Relaxed surfaces of RuTaO4 (I41md)

Miller indices refer to the conventional cell with roughly a = 6.8 Å, c = 5.9 Å. A slab's termination, or an adsorbate's site, needn't be the most stable one. Unless it was free, the lattice is the bulk crystal's, which may come from another functional.

A (100) slab (24 O, 6 Ru and 6 Ta atoms, net moment 5.8 μB), relaxed in RPBE:
36
Lattice="5.9245 0 0 0 6.873 0 0 0 24.667" pbc="T T F"
O 2.941 3.436 7.523
O 5.916 3.436 7.591
O 4.325 1.316 8.743
Ta 4.391 3.436 8.682
O 4.325 5.557 8.743
O 1.531 1.408 8.772
O 1.531 5.465 8.772
Ru 0.031 0 8.906
Ru 1.474 3.436 8.907
Ta 2.853 0 9.136
O 2.99 3.436 10.272
O 5.849 3.436 10.297
O 5.902 0 10.836
O 2.87 0 11.01
Ta 1.205 0 12.333
Ru 4.466 0 12.333
O 1.409 2.017 12.333
O 4.465 1.999 12.333
Ru 2.975 3.436 12.333
Ta 5.776 3.436 12.333
O 1.409 4.856 12.333
O 4.465 4.874 12.333
O 2.87 0 13.657
O 5.902 0 13.831
O 2.99 3.436 14.395
O 5.849 3.436 14.37
Ta 2.853 0 15.531
Ru 0.031 0 15.761
Ru 1.474 3.436 15.76
O 4.325 1.316 15.924
O 1.531 1.408 15.895
O 1.531 5.465 15.895
O 4.325 5.557 15.924
Ta 4.391 3.436 15.985
O 2.941 3.436 17.144
O 5.916 3.436 17.076

A (100) slab with H added as an adsorbate (1 H, 48 O, 12 Ru and 12 Ta atoms, net moment 10.6 μB), relaxed in RPBE with the first 44 atoms held:
73
Lattice="5.9245 6.873 0 -5.9245 6.873 0 0 0 24.667" pbc="T T F"
O -0.009 3.436 6.341
O 2.941 3.436 6.273
O -0.009 10.309 6.341
O 2.941 10.309 6.273
Ta -1.533 3.436 7.432
Ta -1.533 10.309 7.432
O -4.394 5.465 7.522
O 1.531 5.465 7.522
O -1.6 5.557 7.493
O 4.325 5.557 7.493
O -1.6 8.189 7.493
O 4.325 8.189 7.493
O -4.394 8.281 7.522
O 1.531 8.281 7.522
Ru 1.474 3.436 7.657
Ru -5.893 6.873 7.656
Ru 0.031 6.873 7.656
Ru 1.474 10.309 7.657
Ta -3.072 6.873 7.886
Ta 2.853 6.873 7.886
O -2.935 3.436 9.022
O -0.075 3.436 9.047
O -2.935 10.309 9.022
O -0.075 10.309 9.047
O -0.023 6.873 9.586
O 5.902 6.873 9.586
O -3.055 6.873 9.76
O 2.87 6.873 9.76
O -1.46 1.999 11.083
O 1.409 2.017 11.083
Ru -2.95 3.436 11.083
Ta -0.149 3.436 11.083
O -1.46 4.874 11.083
O 1.409 4.856 11.083
Ta -4.719 6.873 11.083
Ru -1.459 6.873 11.083
Ta 1.205 6.873 11.083
Ru 4.466 6.873 11.083
O -1.46 8.872 11.083
O 1.409 8.89 11.083
Ru -2.95 10.309 11.083
Ta -0.149 10.309 11.083
O -1.46 11.747 11.083
O 1.409 11.729 11.083
O -3.056 6.87 12.406
O 2.867 6.874 12.407
O -0.023 6.867 12.581
O 5.901 6.878 12.581
O -2.926 3.44 13.104
O -0.078 3.437 13.134
O -2.924 10.314 13.119
O -0.06 10.311 13.119
Ta -3.089 6.878 14.278
Ta 2.832 6.869 14.278
Ru 1.496 3.438 14.483
Ru -5.909 6.878 14.518
Ru 0.017 6.874 14.519
Ru 1.483 10.313 14.525
O -4.397 8.293 14.644
O 1.521 8.289 14.649
Ta -1.747 3.436 14.668
O -4.404 5.464 14.654
O -1.629 5.542 14.689
O 1.524 5.456 14.657
O 4.302 5.567 14.687
O -1.622 8.185 14.684
O 4.293 8.207 14.681
Ta -1.588 10.313 14.759
O -0.049 10.312 15.822
O -0.06 3.426 15.86
O 2.928 3.438 15.977
O 2.941 10.311 16.044
H 0.134 3.523 16.804

A (100) slab with H added as an adsorbate (1 H, 48 O, 12 Ru and 12 Ta atoms, net moment 8.6 μB), relaxed in RPBE with the first 44 atoms held:
73
Lattice="5.9245 6.873 0 -5.9245 6.873 0 0 0 24.667" pbc="T T F"
O -0.009 3.436 6.341
O 2.941 3.436 6.273
O -0.009 10.309 6.341
O 2.941 10.309 6.273
Ta -1.533 3.436 7.432
Ta -1.533 10.309 7.432
O -4.394 5.465 7.522
O 1.531 5.465 7.522
O -1.6 5.557 7.493
O 4.325 5.557 7.493
O -1.6 8.189 7.493
O 4.325 8.189 7.493
O -4.394 8.281 7.522
O 1.531 8.281 7.522
Ru 1.474 3.436 7.657
Ru -5.893 6.873 7.656
Ru 0.031 6.873 7.656
Ru 1.474 10.309 7.657
Ta -3.072 6.873 7.886
Ta 2.853 6.873 7.886
O -2.935 3.436 9.022
O -0.075 3.436 9.047
O -2.935 10.309 9.022
O -0.075 10.309 9.047
O -0.023 6.873 9.586
O 5.902 6.873 9.586
O -3.055 6.873 9.76
O 2.87 6.873 9.76
O -1.46 1.999 11.083
O 1.409 2.017 11.083
Ru -2.95 3.436 11.083
Ta -0.149 3.436 11.083
O -1.46 4.874 11.083
O 1.409 4.856 11.083
Ta -4.719 6.873 11.083
Ru -1.459 6.873 11.083
Ta 1.205 6.873 11.083
Ru 4.466 6.873 11.083
O -1.46 8.872 11.083
O 1.409 8.89 11.083
Ru -2.95 10.309 11.083
Ta -0.149 10.309 11.083
O -1.46 11.747 11.083
O 1.409 11.729 11.083
O -3.055 6.872 12.413
O 2.872 6.868 12.412
O -0.014 6.88 12.586
O 5.908 6.86 12.584
O -0.046 3.439 13.148
O -2.889 10.314 13.113
O 2.937 10.311 13.104
O -0.124 10.318 13.156
Ta -3.049 6.853 14.285
Ta 2.89 6.895 14.284
Ru -5.867 6.867 14.525
Ru 0.063 6.879 14.527
Ru 1.531 10.309 14.509
Ru 1.56 3.436 14.565
Ta -1.548 10.296 14.622
O -4.363 5.471 14.694
O 1.574 5.483 14.72
O 4.302 5.525 14.741
O -1.563 5.55 14.663
O -1.618 8.221 14.705
O 4.364 8.206 14.664
O -4.361 8.271 14.682
O 1.567 8.27 14.702
Ta -1.373 3.444 14.77
O 0.018 10.307 15.729
O -2.911 3.435 15.832
O 0.044 3.46 15.953
O -2.947 10.247 16.152
H 2.803 4.081 16.794

A (100) slab with S added as an adsorbate (48 O, 12 Ru, 1 S and 12 Ta atoms, net moment 13.1 μB), relaxed in RPBE with the first 44 atoms held:
73
Lattice="5.9245 6.873 0 -5.9245 6.873 0 0 0 24.667" pbc="T T F"
O -0.009 3.436 6.341
O 2.941 3.436 6.273
O -0.009 10.309 6.341
O 2.941 10.309 6.273
Ta -1.533 3.436 7.432
Ta -1.533 10.309 7.432
O -4.394 5.465 7.522
O 1.531 5.465 7.522
O -1.6 5.557 7.493
O 4.325 5.557 7.493
O -1.6 8.189 7.493
O 4.325 8.189 7.493
O -4.394 8.281 7.522
O 1.531 8.281 7.522
Ru 1.474 3.436 7.657
Ru -5.893 6.873 7.656
Ru 0.031 6.873 7.656
Ru 1.474 10.309 7.657
Ta -3.072 6.873 7.886
Ta 2.853 6.873 7.886
O -2.935 3.436 9.022
O -0.075 3.436 9.047
O -2.935 10.309 9.022
O -0.075 10.309 9.047
O -0.023 6.873 9.586
O 5.902 6.873 9.586
O -3.055 6.873 9.76
O 2.87 6.873 9.76
O -1.46 1.999 11.083
O 1.409 2.017 11.083
Ru -2.95 3.436 11.083
Ta -0.149 3.436 11.083
O -1.46 4.874 11.083
O 1.409 4.856 11.083
Ta -4.719 6.873 11.083
Ru -1.459 6.873 11.083
Ta 1.205 6.873 11.083
Ru 4.466 6.873 11.083
O -1.46 8.872 11.083
O 1.409 8.89 11.083
Ru -2.95 10.309 11.083
Ta -0.149 10.309 11.083
O -1.46 11.747 11.083
O 1.409 11.729 11.083
O -3.039 6.873 12.4
O 2.865 6.873 12.409
O -0.023 6.873 12.582
O 5.915 6.874 12.562
O -2.932 3.422 13.138
O -0.078 3.458 13.118
O -2.93 10.323 13.138
O -0.076 10.288 13.117
Ta -3.082 6.873 14.28
Ta 2.864 6.873 14.283
Ru 1.473 3.449 14.496
O -4.379 5.449 14.539
Ru 0.037 6.873 14.511
O -4.378 8.297 14.54
Ru 1.472 10.296 14.495
O 1.532 5.467 14.645
O 1.531 8.278 14.647
Ta -1.529 3.449 14.729
O -1.588 5.56 14.672
O 4.322 5.554 14.671
O -1.589 8.186 14.673
O 4.322 8.191 14.671
Ta -1.534 10.296 14.728
Ru -5.893 6.873 14.801
O -0.003 3.437 15.812
O -0.004 10.31 15.808
O 2.931 3.428 15.877
O 2.93 10.318 15.872
S -5.761 6.872 16.931
